Relaxed surfaces of HfZr2Ta2SiAl2 (Cmcm)

Miller indices refer to the conventional cell with roughly a = 13.8 Å, b = 8.0 Å, c = 5.4 Å. A slab's termination, or an adsorbate's site, needn't be the most stable one. Unless it was free, the lattice is the bulk crystal's, which may come from another functional.

A (110) slab (8 Al, 4 Hf, 4 Si, 8 Ta and 8 Zr atoms), relaxed in r2SCAN with the first 12 atoms held:
32
Lattice="5.4142 0 0 0 7.9531 0 0 0 27.1682" pbc="T T F"
Si 1.354 1.474 11.714
Al 4.061 6.249 11.653
Ta 0 3.821 12.095
Ta 2.707 3.821 12.095
Hf 4.061 0.94 12.631
Zr 1.354 6.903 12.748
Zr 1.354 1.818 14.42
Al 4.061 3.094 14.449
Al 1.354 4.633 14.425
Zr 4.061 5.909 14.453
Zr 4.061 0.824 16.125
Hf 1.354 6.787 16.243
Al 1.354 0.694 7.436
Al 4.061 7.126 7.458
Zr 1.354 5.756 7.615
Zr 4.061 2.057 7.653
Zr 4.061 4.87 9.214
Hf 1.354 2.873 9.302
Ta 0 7.938 9.801
Ta 2.708 7.938 9.801
Si 4.061 2.345 10.259
Al 1.354 5.502 10.323
Ta 0.004 3.905 16.839
Ta 2.703 3.905 16.839
Si 4.061 6.251 17.06
Al 1.354 1.479 17.154
Al 4.061 2.22 18.722
Ta 2.712 7.699 18.827
Ta 5.409 7.699 18.827
Si 1.354 5.415 18.944
Hf 4.061 4.995 19.395
Zr 1.354 2.778 19.553

A (100) slab (8 Al, 4 Hf, 4 Si, 8 Ta and 8 Zr atoms), relaxed in r2SCAN with the first 12 atoms held:
32
Lattice="5.4142 0 0 0 8.0095 0 0 0 27.0826" pbc="T T F"
Zr 4.061 3.018 11.051
Zr 1.354 4.992 11.051
Si 4.061 0.853 12.711
Hf 1.354 1.914 12.711
Hf 4.061 6.095 12.711
Si 1.354 7.156 12.711
Zr 4.061 3.018 14.371
Zr 1.354 4.992 14.371
Ta 0 0 14.931
Ta 2.707 0 14.931
Al 1.354 2.401 15.488
Al 4.061 5.609 15.488
Zr 1.354 1.153 7.604
Zr 4.061 6.856 7.604
Ta 0 4.005 8.205
Ta 2.707 4.005 8.205
Al 4.061 1.561 8.522
Al 1.354 6.449 8.522
Al 1.354 2.401 10.005
Al 4.061 5.608 10.005
Ta 0 0 10.46
Ta 2.707 0 10.46
Al 4.061 1.588 16.801
Al 1.354 6.421 16.801
Ta 0 4.005 17.35
Ta 2.707 4.005 17.35
Zr 1.354 0.989 17.963
Zr 4.061 7.021 17.963
Hf 4.061 2.185 19.492
Si 1.354 3.148 19.537
Si 4.061 4.861 19.537
Hf 1.354 5.824 19.492

A (001) slab (16 Al, 8 Hf, 8 Si, 16 Ta and 16 Zr atoms), relaxed in r2SCAN:
64
Lattice="8.0095 0 0 0 13.7425 0 0 0 25.8284" pbc="T T F"
Ta 4.048 2.203 7.699
Ta 0.044 4.669 7.699
Si 4.852 0.048 8.84
Al 1.591 2.708 8.759
Al 5.595 4.164 8.759
Si 0.847 6.823 8.84
Al 5.63 9.653 8.922
Al 1.625 10.961 8.922
Hf 2.153 0.007 9.006
Zr 6.967 1.742 9.012
Zr 2.963 5.129 9.012
Hf 6.158 6.864 9.006
Zr 3.009 8.504 8.993
Zr 7.014 12.11 8.993
Ta 0.025 9.047 10.064
Ta 4.029 11.567 10.064
Ta 4.004 2.281 10.233
Ta 0 4.59 10.233
Zr 4.963 8.477 11.531
Al 2.397 9.688 11.525
Al 6.402 10.926 11.525
Zr 0.958 12.137 11.531
Si 3.16 0.004 11.584
Zr 0.988 1.678 11.554
Zr 4.993 5.193 11.554
Hf 1.904 6.882 11.563
Si 7.164 6.867 11.584
Hf 5.909 13.731 11.563
Al 6.395 2.765 11.69
Al 2.391 4.107 11.69
Ta 0.015 9.077 12.874
Ta 4.019 11.536 12.874
Ta 3.99 2.206 12.955
Ta 7.995 4.665 12.955
Al 5.619 9.636 14.138
Al 1.614 10.978 14.138
Si 0.845 6.875 14.245
Si 4.85 13.738 14.245
Hf 2.1 0.011 14.266
Zr 7.051 1.606 14.297
Al 1.607 2.816 14.303
Al 5.612 4.055 14.303
Zr 3.046 5.266 14.297
Hf 6.105 6.86 14.266
Zr 3.016 8.549 14.275
Zr 7.021 12.065 14.275
Ta 0 9.152 15.595
Ta 4.005 11.461 15.595
Ta 3.98 2.175 15.765
Ta 7.985 4.696 15.765
Zr 0.996 1.633 16.836
Zr 5 5.238 16.836
Hf 1.852 6.878 16.822
Zr 5.047 8.614 16.816
Zr 1.042 12 16.816
Hf 5.856 13.735 16.822
Al 6.385 2.782 16.906
Al 2.38 4.09 16.906
Si 7.163 6.919 16.988
Si 3.158 13.695 16.988
Al 2.414 9.579 17.069
Al 6.419 11.035 17.069
Ta 7.966 9.074 18.129
Ta 3.961 11.54 18.129

A (210) slab (16 Al, 8 Hf, 8 Si, 16 Ta and 16 Zr atoms), relaxed in r2SCAN:
64
Lattice="5.4142 0 0 0 21.106 0 0 0 24.3415" pbc="T T F"
Al 1.354 2.078 7.445
Si 1.354 18.93 7.586
Zr 1.354 10.794 7.681
Zr 1.354 16.287 7.924
Ta 0.062 4.52 8.035
Ta 2.645 4.52 8.035
Al 4.061 12.05 7.956
Hf 4.061 18.191 8.222
Hf 1.354 7.335 8.417
Al 1.354 13.476 8.462
Ta 0.03 20.935 8.735
Ta 2.677 20.935 8.735
Al 4.061 2.264 8.806
Si 4.061 6.64 8.851
Zr 4.061 9.377 8.871
Zr 4.061 14.775 8.987
Al 1.354 9.561 10.115
Si 1.354 5.247 10.222
Zr 1.354 2.543 10.276
Zr 1.354 18.322 10.278
Ta 0.005 11.989 10.439
Ta 2.703 11.989 10.439
Hf 4.061 4.454 10.737
Al 4.061 19.5 10.675
Hf 1.354 14.852 10.933
Ta 2.711 7.385 11.197
Ta 5.41 7.385 11.197
Al 1.354 20.963 11.185
Zr 4.061 16.799 11.438
Zr 4.061 1.08 11.484
Al 4.061 9.827 11.608
Si 4.061 14.084 11.615
Si 1.354 12.76 12.726
Al 1.354 17.018 12.733
Zr 1.354 4.658 12.857
Zr 1.354 10.045 12.904
Ta 0.004 19.46 13.145
Ta 2.703 19.46 13.145
Al 4.061 5.881 13.156
Hf 4.061 11.992 13.409
Hf 1.354 1.284 13.604
Al 1.354 7.344 13.666
Ta 2.712 14.855 13.902
Ta 5.41 14.855 13.902
Si 4.061 0.491 14.12
Zr 4.061 3.195 14.066
Zr 4.061 8.523 14.064
Al 4.061 17.283 14.226
Zr 1.354 12.07 15.354
Al 1.354 3.474 15.536
Zr 1.354 17.467 15.47
Si 1.354 20.204 15.491
Ta 2.737 5.909 15.606
Ta 5.384 5.909 15.606
Al 4.061 13.368 15.88
Hf 4.061 19.509 15.924
Hf 1.354 8.653 16.12
Ta 2.769 1.218 16.307
Ta 5.352 1.218 16.307
Zr 4.061 10.557 16.418
Al 1.354 14.794 16.385
Zr 4.061 16.05 16.66
Si 4.061 7.914 16.756
Al 4.061 3.66 16.896
